Relaxed structures from a DFT study of interstitial H near the interface of h-BN on monolayer MoS2

They can include metastable forms and reference structures, such as a clean host or a free molecule. Learned potentials proposed many of the starting structures, and made any amorphous part.

A periodic cell (B126HMo26N126S52, net moment 1 μB), relaxed in r2SCAN+rVV10:
331
Lattice="11.4384 0 0 0 19.8119 0 0 0 16.3476" pbc="T T T"
S 1.947 0.233 1.532
S 10.3 0.995 1.519
S 7.217 1.756 1.522
S 4.143 2.519 1.521
S 1.062 3.281 1.515
S 9.42 4.04 1.514
S 6.34 4.804 1.514
S 3.264 5.566 1.511
S 0.186 6.33 1.509
S 8.544 7.092 1.508
S 5.464 7.85 1.506
S 2.386 8.614 1.505
S 10.748 9.38 1.507
S 7.668 10.138 1.503
S 4.587 10.888 1.497
S 1.506 11.666 1.509
S 9.872 12.43 1.51
S 6.794 13.182 1.498
S 3.703 13.919 1.475
S 0.629 14.727 1.529
S 8.999 15.476 1.508
S 5.937 16.242 1.48
S 11.187 17.76 1.529
S 8.1 18.528 1.519
S 5.012 19.287 1.536
S 2.819 17.007 1.558
Mo 5.028 12.667 3.047
Mo 4.184 15.69 2.993
Mo 8.541 0.49 3.076
Mo 5.461 1.253 3.083
Mo 2.381 2.023 3.076
Mo 10.74 2.775 3.073
Mo 7.661 3.537 3.072
Mo 4.582 4.301 3.071
Mo 1.503 5.063 3.067
Mo 9.863 5.823 3.067
Mo 6.783 6.585 3.065
Mo 3.705 7.347 3.063
Mo 0.628 8.109 3.063
Mo 8.987 8.871 3.062
Mo 5.906 9.629 3.059
Mo 2.829 10.391 3.059
Mo 11.188 11.155 3.064
Mo 8.109 11.915 3.057
Mo 1.948 13.443 3.068
Mo 10.307 14.205 3.072
Mo 7.235 14.964 3.052
Mo 1.052 16.5 3.11
Mo 9.416 17.253 3.072
Mo 6.34 18.015 3.075
Mo 3.255 18.791 3.112
Mo 0.177 19.545 3.08
S 1.93 0.266 4.639
S 10.296 1.002 4.635
S 7.223 1.762 4.633
S 4.141 2.53 4.633
S 1.06 3.292 4.628
S 9.421 4.047 4.626
S 6.341 4.811 4.626
S 3.263 5.574 4.623
S 0.186 6.335 4.622
S 8.543 7.096 4.62
S 5.463 7.857 4.619
S 2.388 8.618 4.618
S 10.747 9.38 4.619
S 7.665 10.141 4.615
S 4.588 10.899 4.613
S 1.511 11.661 4.618
S 9.863 12.421 4.619
S 6.785 13.183 4.605
S 3.719 13.953 4.599
S 0.622 14.695 4.636
S 8.978 15.47 4.624
S 5.897 16.221 4.603
S 11.151 17.772 4.637
S 8.097 18.522 4.629
S 5.037 19.29 4.644
S 2.737 17.081 4.783
H 2.005 17.788 5.728
N 8.654 0.236 7.94
B 4.843 6.839 7.949
B 2.39 7.311 7.942
N 3.752 7.782 7.92
B 4.025 9.198 7.915
B 1.573 9.67 7.932
N 5.387 9.669 7.923
N 2.935 10.142 7.913
N 0.484 10.613 7.94
B 8.109 10.612 7.949
B 5.659 11.085 7.934
N 9.471 11.084 7.943
B 3.208 11.557 7.944
N 7.02 11.557 7.936
B 9.744 12.5 7.939
B 7.292 12.972 7.949
N 8.654 13.444 7.939
N 9.471 17.688 7.949
B 9.743 19.104 7.949
B 4.841 0.235 7.992
B 2.39 0.708 7.99
N 6.203 0.707 7.964
N 3.752 1.178 7.975
B 11.377 1.18 7.97
N 1.301 1.651 7.971
B 8.927 1.652 7.967
B 6.476 2.123 7.968
N 10.289 2.123 7.978
B 4.025 2.595 7.957
N 7.838 2.595 7.984
B 1.573 3.067 7.97
N 5.387 3.066 7.963
N 2.935 3.538 7.952
B 10.56 3.539 8.009
N 0.483 4.01 7.998
B 8.111 4.01 8.018
B 5.66 4.481 7.976
N 9.472 4.482 8.043
B 3.207 4.953 7.952
N 7.021 4.953 8.017
B 0.755 5.426 7.998
N 4.57 5.424 7.955
N 2.117 5.896 7.961
B 9.743 5.897 8.046
B 7.293 6.367 8.018
N 11.105 6.368 8.029
N 8.654 6.839 8.046
N 6.204 7.31 7.978
B 11.377 7.783 7.995
N 1.3 8.254 7.95
B 8.926 8.254 8.011
B 6.476 8.725 7.959
N 10.288 8.726 7.997
N 7.837 9.197 7.977
B 10.56 10.14 7.958
B 0.757 12.028 7.953
N 4.57 12.03 7.954
N 2.119 12.501 7.973
N 11.106 12.972 7.955
B 4.842 13.444 7.996
B 2.392 13.915 8.023
N 6.203 13.916 7.986
N 3.753 14.387 8.046
B 11.379 14.386 7.986
N 1.302 14.858 8.039
B 8.926 14.858 7.954
B 6.475 15.33 8
N 10.289 15.33 7.969
N 7.836 15.802 7.969
N 5.386 16.274 8.046
B 10.56 16.744 7.979
N 0.485 17.216 8.023
B 8.108 17.216 7.961
B 5.658 17.688 8.024
N 7.019 18.16 7.975
B 0.754 18.632 8.016
N 4.569 18.632 8.041
N 2.118 19.102 8.031
B 7.292 19.575 7.957
N 11.106 19.575 7.968
B 4.026 15.8 8.068
B 1.573 16.271 8.065
N 2.935 16.745 8.09
B 3.21 18.16 8.072
N 8.109 4.007 11.249
N 5.658 4.478 11.247
B 9.471 4.479 11.248
N 3.207 4.95 11.246
B 7.02 4.95 11.245
N 0.756 5.422 11.245
B 4.569 5.422 11.244
B 2.118 5.894 11.243
N 9.743 5.894 11.243
N 7.292 6.365 11.241
B 11.105 6.365 11.242
N 4.841 6.837 11.24
B 8.654 6.837 11.24
N 2.39 7.309 11.239
B 6.203 7.309 11.239
B 3.752 7.78 11.238
N 11.377 7.781 11.239
B 1.3 8.252 11.238
N 8.926 8.252 11.237
N 6.475 8.724 11.236
B 10.288 8.724 11.238
N 4.024 9.195 11.236
B 7.837 9.196 11.236
N 1.573 9.667 11.237
B 5.386 9.667 11.236
B 2.935 10.139 11.237
N 10.56 10.139 11.237
B 0.483 10.611 11.238
N 8.109 10.611 11.236
N 5.658 11.082 11.236
B 9.471 11.082 11.238
N 3.207 11.554 11.239
B 7.02 11.554 11.237
N 0.756 12.026 11.241
B 4.569 12.026 11.239
B 2.118 12.497 11.243
N 9.743 12.498 11.241
N 7.292 12.969 11.24
B 11.105 12.969 11.245
N 4.841 13.441 11.243
B 8.654 13.441 11.244
N 2.39 13.912 11.249
B 6.203 13.912 11.245
N 8.926 14.856 11.249
N 4.841 0.233 11.263
B 8.654 0.233 11.26
N 2.39 0.705 11.265
B 6.203 0.705 11.26
B 3.752 1.177 11.262
N 11.377 1.176 11.262
B 1.301 1.648 11.261
N 8.926 1.648 11.257
N 6.475 2.12 11.256
B 10.288 2.12 11.257
N 4.024 2.592 11.256
B 7.837 2.592 11.254
N 1.573 3.063 11.255
B 5.386 3.064 11.253
B 2.935 3.535 11.253
N 10.56 3.535 11.252
B 0.484 4.007 11.251
B 3.752 14.384 11.25
N 11.377 14.384 11.252
B 1.3 14.856 11.255
N 6.475 15.328 11.25
B 10.288 15.328 11.255
N 4.024 15.8 11.256
B 7.837 15.799 11.253
N 1.573 16.271 11.262
B 5.386 16.271 11.256
B 2.935 16.743 11.263
N 10.56 16.743 11.26
B 0.483 17.215 11.265
N 8.109 17.215 11.257
N 5.658 17.687 11.26
B 9.471 17.686 11.261
N 3.207 18.158 11.266
B 7.02 18.158 11.26
N 0.756 18.63 11.267
B 4.569 18.63 11.264
B 2.118 19.102 11.268
N 9.743 19.102 11.262
N 7.292 19.573 11.26
B 11.105 19.573 11.265
B 9.743 5.891 14.438
N 8.654 6.834 14.432
N 3.752 14.383 14.445
B 4.024 15.797 14.446
B 4.841 0.23 14.538
B 2.39 0.702 14.546
B 8.927 1.647 14.547
B 6.476 2.118 14.543
N 10.288 2.119 14.536
N 7.838 2.59 14.522
B 1.572 3.062 14.54
N 5.387 3.061 14.542
B 10.56 3.534 14.494
N 0.483 4.005 14.502
B 8.11 4.005 14.478
B 5.66 4.476 14.517
N 9.471 4.477 14.451
B 3.207 4.949 14.54
N 7.021 4.948 14.472
B 0.755 5.421 14.491
N 4.57 5.419 14.532
N 2.117 5.892 14.524
B 7.293 6.363 14.462
N 11.104 6.363 14.453
B 4.842 6.834 14.528
B 2.389 7.307 14.535
N 6.204 7.305 14.496
B 11.376 7.778 14.482
N 1.299 8.25 14.524
B 8.926 8.249 14.463
B 6.476 8.721 14.511
N 10.287 8.721 14.477
N 7.837 9.192 14.493
B 1.572 9.665 14.541
N 5.387 9.665 14.544
B 10.56 10.136 14.516
N 0.483 10.608 14.535
B 8.109 10.608 14.522
B 5.658 11.081 14.533
N 9.471 11.079 14.531
B 3.208 11.553 14.528
N 7.02 11.552 14.532
B 0.757 12.024 14.528
N 4.569 12.025 14.516
N 2.119 12.496 14.507
B 9.744 12.495 14.541
B 7.292 12.968 14.525
N 11.106 12.967 14.532
B 4.841 13.44 14.481
N 8.654 13.439 14.541
B 2.391 13.911 14.473
N 6.202 13.912 14.491
B 11.379 14.382 14.518
N 1.302 14.854 14.478
B 8.926 14.854 14.539
B 6.474 15.326 14.491
N 10.289 15.325 14.537
N 7.836 15.797 14.527
B 1.574 16.268 14.48
N 5.385 16.269 14.459
N 2.935 16.74 14.454
B 10.561 16.74 14.544
N 0.485 17.211 14.518
B 8.109 17.212 14.549
B 5.657 17.683 14.497
B 3.207 18.155 14.489
N 7.019 18.155 14.541
B 0.757 18.626 14.537
N 4.568 18.627 14.5
N 2.118 19.098 14.52
N 8.654 0.231 14.579
N 6.202 0.702 14.555
N 3.752 1.173 14.552
B 11.377 1.175 14.557
N 1.301 1.646 14.555
B 4.024 2.589 14.555
N 2.935 3.533 14.552
N 3.752 7.778 14.553
B 4.024 9.193 14.555
N 2.935 10.137 14.557
N 9.471 17.683 14.572
B 9.744 19.099 14.578
B 7.292 19.571 14.561
N 11.106 19.57 14.571

A periodic cell (B126HMo26N126S52, net moment 1 μB), relaxed in r2SCAN+rVV10:
331
Lattice="11.4384 0 0 0 19.8119 0 0 0 16.3476" pbc="T T T"
S 1.696 0.652 1.519
S 10.052 1.414 1.52
S 6.972 2.176 1.522
S 3.896 2.938 1.523
S 0.817 3.7 1.523
S 9.172 4.463 1.524
S 6.093 5.223 1.524
S 3.018 5.984 1.525
S 11.376 6.747 1.525
S 8.293 7.507 1.525
S 5.215 8.266 1.525
S 2.137 9.028 1.525
S 10.495 9.79 1.525
S 7.414 10.547 1.525
S 4.335 11.309 1.525
S 1.254 12.072 1.524
S 9.613 12.833 1.522
S 6.535 13.595 1.523
S 3.455 14.359 1.521
S 0.373 15.12 1.519
S 8.732 15.884 1.518
S 5.655 16.649 1.521
S 2.577 17.413 1.518
S 10.931 18.176 1.518
S 7.852 18.938 1.519
S 4.775 19.702 1.52
Mo 11.376 0.147 3.07
Mo 8.293 0.904 3.073
Mo 5.215 1.667 3.075
Mo 2.136 2.429 3.075
Mo 10.494 3.192 3.075
Mo 7.413 3.954 3.077
Mo 4.337 4.715 3.078
Mo 1.258 5.477 3.078
Mo 9.615 6.239 3.078
Mo 6.535 6.999 3.079
Mo 3.458 7.76 3.079
Mo 0.378 8.522 3.079
Mo 8.735 9.282 3.079
Mo 5.655 10.041 3.079
Mo 2.576 10.804 3.078
Mo 10.934 11.567 3.077
Mo 7.854 12.326 3.077
Mo 4.775 13.089 3.077
Mo 1.697 13.852 3.074
Mo 10.05 14.615 3.072
Mo 6.975 15.377 3.074
Mo 3.896 16.139 3.073
Mo 0.815 16.903 3.064
Mo 9.168 17.663 3.069
Mo 6.094 18.429 3.072
Mo 3.014 19.195 3.071
S 1.695 0.649 4.625
S 10.052 1.411 4.625
S 6.973 2.173 4.627
S 3.896 2.935 4.629
S 0.816 3.697 4.629
S 9.172 4.46 4.63
S 6.094 5.221 4.631
S 3.018 5.983 4.632
S 11.376 6.746 4.632
S 8.294 7.507 4.632
S 5.215 8.266 4.633
S 2.137 9.029 4.632
S 10.495 9.791 4.631
S 7.415 10.549 4.631
S 4.334 11.31 4.631
S 1.254 12.075 4.628
S 9.614 12.837 4.627
S 6.535 13.597 4.628
S 3.454 14.361 4.627
S 0.372 15.123 4.619
S 8.734 15.887 4.624
S 5.655 16.651 4.625
S 2.575 17.414 4.619
S 10.929 18.177 4.611
S 7.852 18.936 4.623
S 4.774 19.701 4.624
H 0.567 17.089 6.555
N 0.568 17.083 7.601
B 4.926 6.709 7.938
N 6.288 7.179 7.937
N 3.835 7.651 7.941
B 6.56 8.594 7.944
B 4.109 9.065 7.95
B 0.02 14.245 7.944
N 10.365 15.197 7.942
B 1.703 16.099 7.899
B 10.581 16.591 7.869
N 9.548 17.555 7.932
B 0.85 18.564 7.876
N 2.199 18.976 7.944
B 9.818 18.979 7.938
N 11.188 19.448 7.947
B 4.923 0.107 7.959
N 8.738 0.102 7.966
B 2.477 0.594 7.979
N 6.285 0.574 7.957
N 3.835 1.05 7.969
B 0.022 1.066 8.01
N 1.384 1.524 8.017
B 9.009 1.524 8.001
B 6.559 1.993 7.964
N 10.371 1.994 8.043
B 4.109 2.47 7.97
N 7.922 2.461 8
B 1.657 2.945 8.032
N 5.471 2.935 7.959
N 3.018 3.409 8.002
B 8.194 3.88 8.014
B 5.743 4.352 7.959
B 3.291 4.826 7.986
N 7.106 4.82 7.982
B 0.839 5.297 8.045
N 4.653 5.293 7.953
N 2.2 5.766 8.009
B 9.827 5.767 8.038
B 7.378 6.237 7.971
N 11.188 6.237 8.046
N 8.739 6.708 8
B 2.473 7.181 7.973
B 0.022 7.652 7.997
N 1.384 8.124 7.977
B 9.01 8.123 7.973
N 10.372 8.595 7.975
N 7.921 9.067 7.955
B 1.657 9.537 7.96
N 5.47 9.538 7.956
N 3.019 10.009 7.967
B 10.644 10.009 7.953
N 0.568 10.483 7.954
B 8.192 10.48 7.968
B 5.742 10.95 7.999
N 9.554 10.955 7.958
B 3.294 11.419 8.004
N 7.103 11.425 8.007
B 0.841 11.892 7.965
N 4.653 11.895 8.039
N 2.203 12.366 8.009
B 9.823 12.365 7.966
B 7.371 12.835 8.032
N 11.188 12.843 7.955
N 8.734 13.311 8.009
B 2.483 13.769 8.025
N 1.386 14.724 7.969
B 8.993 14.718 7.998
N 7.915 15.668 8.026
N 3.017 16.609 7.99
B 8.174 17.08 7.988
B 5.736 17.553 8.009
B 3.295 18.03 7.961
N 7.096 18.026 7.991
N 4.646 18.498 7.978
B 7.371 19.444 7.964
B 10.644 3.413 8.063
N 0.567 3.881 8.07
N 9.555 4.35 8.06
B 4.926 13.304 8.068
N 6.284 13.781 8.078
N 3.835 14.252 8.073
B 6.553 15.192 8.061
B 4.116 15.658 8.053
N 5.466 16.139 8.064
N 2.468 0.577 11.246
N 0.016 1.048 11.246
N 2.467 13.785 11.247
N 0.016 14.257 11.238
B 1.378 14.726 11.243
N 9.004 14.729 11.248
B 10.365 15.198 11.242
N 4.102 15.673 11.248
N 1.65 16.144 11.224
B 3.014 16.616 11.244
N 10.638 16.616 11.223
B 0.561 17.087 11.236
N 8.187 17.088 11.247
B 9.547 17.56 11.242
N 3.285 18.031 11.239
N 0.834 18.502 11.222
B 2.197 18.976 11.242
N 9.821 18.974 11.238
B 11.182 19.448 11.241
N 4.919 0.106 11.252
B 8.73 0.108 11.252
B 6.28 0.579 11.257
B 3.83 1.05 11.255
B 1.378 1.522 11.253
N 9.003 1.521 11.252
N 6.552 1.992 11.256
B 10.365 1.994 11.255
N 4.101 2.464 11.256
B 7.913 2.466 11.258
N 1.65 2.935 11.256
B 5.463 2.937 11.259
B 3.012 3.408 11.259
N 10.637 3.407 11.256
B 0.56 3.88 11.259
N 8.186 3.879 11.256
N 5.735 4.351 11.257
B 9.547 4.352 11.259
N 3.284 4.822 11.258
B 7.096 4.823 11.258
N 0.833 5.294 11.258
B 4.645 5.295 11.259
B 2.194 5.766 11.259
N 9.82 5.766 11.257
N 7.369 6.238 11.257
B 11.182 6.238 11.259
N 4.918 6.709 11.258
B 8.731 6.709 11.258
N 2.467 7.181 11.258
B 6.279 7.181 11.258
N 0.016 7.653 11.257
B 3.828 7.652 11.259
B 1.377 8.124 11.259
N 9.003 8.124 11.257
N 6.552 8.596 11.258
B 10.365 8.595 11.258
N 4.101 9.068 11.258
B 7.914 9.067 11.259
N 1.65 9.54 11.257
B 5.463 9.539 11.26
B 3.012 10.01 11.26
N 10.637 10.011 11.256
B 0.56 10.481 11.258
N 8.186 10.483 11.258
N 5.735 10.955 11.26
B 9.548 10.953 11.258
N 3.284 11.427 11.258
B 7.097 11.425 11.261
N 0.833 11.898 11.253
B 4.646 11.897 11.261
B 2.195 12.368 11.256
N 9.821 12.37 11.254
N 7.37 12.842 11.259
B 11.182 12.839 11.252
N 4.918 13.314 11.258
B 8.731 13.312 11.258
B 6.28 13.784 11.262
B 3.83 14.256 11.256
N 6.553 15.201 11.257
B 7.914 15.672 11.256
B 5.464 16.144 11.258
N 5.736 17.56 11.253
B 7.097 18.032 11.256
B 4.648 18.504 11.253
N 7.37 19.446 11.252
N 0.557 3.881 14.445
N 6.276 13.787 14.444
N 3.826 14.257 14.445
N 8.728 0.107 14.536
B 2.463 0.58 14.536
B 0.013 1.052 14.506
N 3.825 1.05 14.547
N 1.374 1.523 14.5
B 9.001 1.523 14.508
B 6.55 1.994 14.544
N 10.362 1.994 14.472
B 4.097 2.466 14.544
N 7.912 2.465 14.508
B 1.646 2.938 14.486
N 3.007 3.409 14.513
B 10.634 3.41 14.452
B 8.184 3.881 14.496
N 9.545 4.352 14.451
B 3.28 4.824 14.529
N 7.095 4.823 14.527
B 0.829 5.296 14.469
N 2.19 5.767 14.505
B 9.817 5.766 14.473
B 7.367 6.238 14.54
N 11.178 6.238 14.466
N 8.728 6.709 14.509
B 2.463 7.182 14.54
B 0.012 7.653 14.514
N 1.374 8.125 14.535
B 9 8.125 14.537
N 10.361 8.597 14.534
N 3.009 10.013 14.546
B 8.182 10.485 14.545
B 5.732 10.957 14.517
B 3.282 11.428 14.513
N 7.093 11.429 14.509
B 0.831 11.899 14.544
N 4.643 11.9 14.479
N 2.192 12.371 14.507
B 9.816 12.371 14.544
B 7.365 12.843 14.489
N 11.179 12.843 14.546
B 4.915 13.314 14.453
N 8.727 13.315 14.511
B 2.465 13.785 14.49
B 0.013 14.257 14.541
N 1.375 14.729 14.514
B 8.998 14.729 14.521
B 6.548 15.201 14.464
N 10.361 15.201 14.545
B 4.098 15.672 14.465
N 7.909 15.673 14.495
B 1.647 16.144 14.525
N 5.459 16.144 14.458
N 3.009 16.615 14.495
B 8.181 17.087 14.53
B 5.731 17.558 14.506
B 3.281 18.031 14.525
N 7.092 18.031 14.525
N 4.642 18.502 14.524
N 2.191 18.975 14.541
B 7.366 19.447 14.545
N 11.179 19.448 14.541
B 4.914 0.106 14.55
N 6.277 0.578 14.551
N 5.46 2.937 14.551
B 5.732 4.352 14.551
N 4.642 5.295 14.559
B 4.915 6.71 14.574
N 6.277 7.182 14.574
N 3.825 7.654 14.572
B 6.549 8.598 14.568
B 4.098 9.069 14.564
N 7.911 9.069 14.556
B 1.647 9.54 14.552
N 5.46 9.542 14.557
B 10.634 10.012 14.556
N 0.558 10.484 14.555
N 9.544 10.957 14.552
B 10.633 16.616 14.558
N 0.558 17.088 14.553
N 9.544 17.56 14.556
B 0.83 18.504 14.552
B 9.817 18.976 14.55

A periodic cell (B126HMo26N126S52, charge -1), relaxed in r2SCAN+rVV10:
331
Lattice="11.4384 0 0 0 19.8119 0 0 0 16.3476" pbc="T T T"
S 3.308 16.987 1.442
S 0.126 17.774 1.436
S 2.367 0.219 1.472
S 10.709 0.985 1.477
S 7.638 1.734 1.489
S 4.56 2.496 1.488
S 1.472 3.261 1.49
S 9.831 4.022 1.496
S 6.751 4.783 1.5
S 3.668 5.543 1.502
S 0.589 6.307 1.509
S 8.95 7.07 1.515
S 5.867 7.834 1.518
S 2.784 8.589 1.522
S 11.149 9.358 1.537
S 8.068 10.115 1.534
S 4.987 10.885 1.544
S 6.344 16.193 1.523
S 8.52 18.489 1.495
S 5.462 19.264 1.484
S 1.905 11.649 1.57
S 10.28 12.407 1.573
S 7.187 13.164 1.554
S 4.088 13.908 1.567
S 1.032 14.65 1.589
S 9.423 15.416 1.56
Mo 1.505 16.537 2.893
Mo 8.958 0.465 3.042
Mo 5.881 1.225 3.045
Mo 2.798 1.989 3.036
Mo 11.152 2.748 3.045
Mo 3.696 18.76 3.023
Mo 0.596 19.525 3.018
Mo 8.072 3.508 3.051
Mo 4.992 4.268 3.052
Mo 1.91 5.029 3.055
Mo 10.269 5.79 3.062
Mo 7.188 6.553 3.066
Mo 4.106 7.31 3.068
Mo 1.028 8.07 3.079
Mo 9.387 8.834 3.084
Mo 6.306 9.599 3.086
Mo 3.231 10.345 3.094
Mo 0.147 11.108 3.117
Mo 8.501 11.876 3.102
Mo 5.426 12.653 3.111
Mo 7.651 14.94 3.104
Mo 4.564 15.72 3.065
Mo 9.853 17.242 3.053
Mo 6.767 17.995 3.056
Mo 2.33 13.394 3.177
Mo 10.731 14.148 3.176
S 2.36 0.206 4.575
S 10.722 0.963 4.595
S 7.638 1.726 4.602
S 4.552 2.486 4.6
S 1.475 3.243 4.6
S 9.833 4.004 4.609
S 6.749 4.767 4.612
S 3.667 5.525 4.614
S 0.59 6.284 4.621
S 8.948 7.048 4.627
S 5.865 7.812 4.628
S 2.79 8.559 4.637
S 8.061 10.092 4.647
S 6.317 16.231 4.627
S 3.201 16.977 4.568
S 0.203 17.717 4.561
S 8.529 18.506 4.605
S 5.437 19.262 4.603
S 11.145 9.319 4.651
S 4.991 10.863 4.652
S 1.924 11.561 4.678
S 10.23 12.341 4.681
S 7.192 13.164 4.659
S 4.128 13.951 4.665
S 9.402 15.484 4.661
S 0.93 14.248 5.064
H 1.252 15.54 5.254
B 4.708 0.24 7.922
N 8.522 0.241 7.915
B 2.257 0.712 7.928
N 6.071 0.713 7.917
N 3.619 1.184 7.922
B 11.245 1.184 7.924
N 1.168 1.656 7.916
B 8.794 1.657 7.936
N 10.155 2.129 7.936
B 3.893 2.6 7.936
B 1.44 3.072 7.919
N 2.803 3.543 7.933
N 0.35 4.016 7.936
B 0.623 5.431 7.946
N 1.985 5.902 7.944
N 1.167 8.261 7.946
B 7.977 17.222 7.946
B 5.525 17.694 7.947
N 6.887 18.165 7.917
N 4.435 18.637 7.949
B 9.611 19.108 7.936
B 7.16 19.581 7.91
N 10.973 19.58 7.946
B 6.343 2.128 7.95
N 7.705 2.601 7.971
N 5.254 3.072 7.971
B 10.427 3.544 7.955
B 7.977 4.015 8.009
B 5.527 4.487 8.007
N 9.338 4.487 8.005
B 3.076 4.958 7.955
N 6.888 4.958 8.044
N 4.437 5.43 8
B 9.61 5.902 8.009
B 7.159 6.373 8.048
N 10.971 6.374 7.975
B 4.709 6.845 8.006
N 8.52 6.845 8.043
B 2.258 7.317 7.95
N 6.07 7.316 8.041
N 3.62 7.788 7.975
B 11.243 7.789 7.967
B 8.792 8.26 8.017
B 6.342 8.731 8.016
N 10.154 8.732 7.99
B 3.891 9.204 7.978
N 7.703 9.203 8.017
B 1.44 9.677 7.968
N 5.253 9.675 7.994
N 2.802 10.148 7.978
B 10.427 10.148 7.993
N 0.351 10.621 7.996
B 7.976 10.619 7.995
B 5.525 11.091 7.987
N 9.338 11.091 8.004
B 3.073 11.564 8.018
N 6.887 11.562 7.984
N 4.435 12.035 8.008
B 9.611 12.507 8.03
B 7.159 12.978 7.985
N 8.522 13.449 8.008
B 4.707 13.451 8.02
N 6.069 13.922 7.992
B 8.795 14.864 8.009
B 6.342 15.336 7.979
B 3.891 15.808 8.045
N 7.705 15.807 7.971
N 5.252 16.279 7.991
B 10.428 16.75 8.029
N 9.339 17.693 7.965
B 3.074 18.166 7.991
B 0.623 18.637 7.986
N 1.985 19.109 7.972
B 0.623 12.036 8.055
N 1.985 12.507 8.079
N 10.972 12.977 8.092
B 2.257 13.922 8.11
N 3.618 14.394 8.076
B 11.245 14.392 8.109
N 10.156 15.335 8.064
B 1.441 16.281 8.103
N 2.801 16.752 8.064
N 0.351 17.223 8.055
N 1.168 14.867 8.153
N 4.714 0.248 11.225
B 8.527 0.248 11.227
N 2.263 0.72 11.224
B 6.075 0.72 11.224
B 3.624 1.192 11.223
N 11.25 1.192 11.222
B 1.173 1.663 11.222
N 8.799 1.663 11.222
N 6.348 2.135 11.222
B 10.161 2.135 11.222
N 3.897 2.607 11.222
B 7.709 2.607 11.223
N 1.445 3.078 11.223
B 5.258 3.078 11.224
B 2.807 3.55 11.225
N 10.433 3.55 11.225
B 0.356 4.022 11.227
N 7.982 4.022 11.227
N 5.53 4.494 11.23
B 9.344 4.493 11.23
N 3.079 4.965 11.233
B 6.892 4.965 11.233
N 0.628 5.437 11.237
B 4.441 5.437 11.237
B 1.99 5.909 11.241
N 9.616 5.909 11.24
N 7.165 6.381 11.244
B 10.978 6.38 11.245
N 4.713 6.852 11.249
B 8.527 6.852 11.248
N 5.531 17.701 11.245
B 9.343 17.701 11.248
N 3.08 18.174 11.243
B 6.892 18.173 11.241
N 0.628 18.645 11.239
B 4.441 18.645 11.237
B 1.99 19.116 11.235
N 9.616 19.117 11.233
N 7.165 19.588 11.228
B 10.978 19.588 11.231
N 2.262 7.324 11.255
B 6.075 7.324 11.252
B 3.624 7.796 11.259
N 11.25 7.796 11.26
B 1.173 8.267 11.265
N 8.799 8.268 11.262
N 6.348 8.739 11.265
B 10.161 8.739 11.269
N 3.897 9.211 11.273
B 7.71 9.211 11.27
N 1.446 9.682 11.281
B 5.258 9.682 11.274
B 2.807 10.154 11.283
N 10.433 10.154 11.284
B 0.356 10.626 11.289
N 7.982 10.626 11.282
N 5.531 11.097 11.283
B 9.343 11.098 11.288
N 3.08 11.569 11.292
B 6.892 11.569 11.284
N 0.628 12.041 11.299
B 4.441 12.041 11.289
B 1.99 12.513 11.297
N 9.616 12.513 11.295
N 7.165 12.984 11.286
B 10.977 12.985 11.297
N 4.714 13.456 11.286
B 8.526 13.456 11.288
N 2.263 13.928 11.293
B 6.075 13.928 11.281
B 3.624 14.399 11.284
N 11.25 14.399 11.292
B 1.173 14.871 11.286
N 8.798 14.871 11.28
N 6.348 15.343 11.269
B 10.16 15.343 11.279
N 3.897 15.815 11.269
B 7.709 15.815 11.267
N 1.446 16.287 11.27
B 5.258 16.286 11.261
B 2.807 16.758 11.261
N 10.432 16.758 11.262
B 0.356 17.23 11.258
N 7.982 17.23 11.251
B 7.985 4.028 14.443
N 6.896 4.971 14.418
B 7.167 6.386 14.439
B 1.449 16.292 14.45
N 2.81 16.764 14.447
N 0.359 17.235 14.446
B 4.716 0.253 14.521
N 8.53 0.255 14.532
B 2.265 0.724 14.51
N 6.079 0.727 14.525
N 3.627 1.197 14.513
B 11.252 1.197 14.512
N 1.176 1.669 14.518
B 8.802 1.67 14.504
B 6.351 2.141 14.49
N 10.163 2.142 14.5
B 3.901 2.612 14.504
N 7.713 2.614 14.47
B 1.448 3.084 14.523
N 5.262 3.085 14.471
N 2.811 3.556 14.513
B 10.435 3.557 14.491
N 0.359 4.028 14.513
B 5.535 4.499 14.451
N 9.346 4.5 14.45
B 3.084 4.971 14.511
B 0.631 5.443 14.525
N 4.445 5.442 14.471
N 1.993 5.914 14.537
B 9.618 5.915 14.47
N 10.979 6.386 14.513
B 4.717 6.857 14.491
N 8.529 6.858 14.452
N 6.078 7.329 14.463
N 3.628 7.8 14.542
B 8.801 8.272 14.508
B 6.35 8.744 14.514
N 10.162 8.744 14.549
N 7.712 9.216 14.523
N 1.994 12.52 14.539
N 10.982 12.991 14.538
B 2.266 13.935 14.503
N 3.627 14.407 14.503
B 11.255 14.406 14.504
N 1.177 14.877 14.466
N 10.165 15.348 14.504
B 3.899 15.821 14.491
N 5.261 16.293 14.523
B 10.437 16.763 14.49
B 7.986 17.235 14.549
B 5.533 17.707 14.533
N 9.348 17.706 14.52
B 3.082 18.178 14.479
B 0.631 18.649 14.476
N 4.443 18.651 14.51
N 1.993 19.121 14.478
B 9.62 19.122 14.521
B 7.168 19.594 14.543
N 10.981 19.593 14.499
B 2.266 7.329 14.559
B 11.252 7.801 14.552
N 1.176 8.272 14.583
B 3.9 9.216 14.566
B 1.449 9.689 14.593
N 5.262 9.687 14.554
N 2.811 10.16 14.59
B 10.436 10.16 14.577
N 0.359 10.632 14.587
B 7.985 10.631 14.569
B 5.533 11.104 14.576
N 9.347 11.103 14.578
B 3.083 11.577 14.571
N 6.895 11.575 14.583
B 0.632 12.049 14.559
N 4.444 12.048 14.569
B 9.62 12.519 14.571
B 7.168 12.991 14.585
B 4.716 13.464 14.553
N 8.531 13.462 14.574
N 6.078 13.935 14.568
B 8.804 14.878 14.551
B 6.351 15.35 14.556
N 7.713 15.821 14.556
N 6.895 18.179 14.554
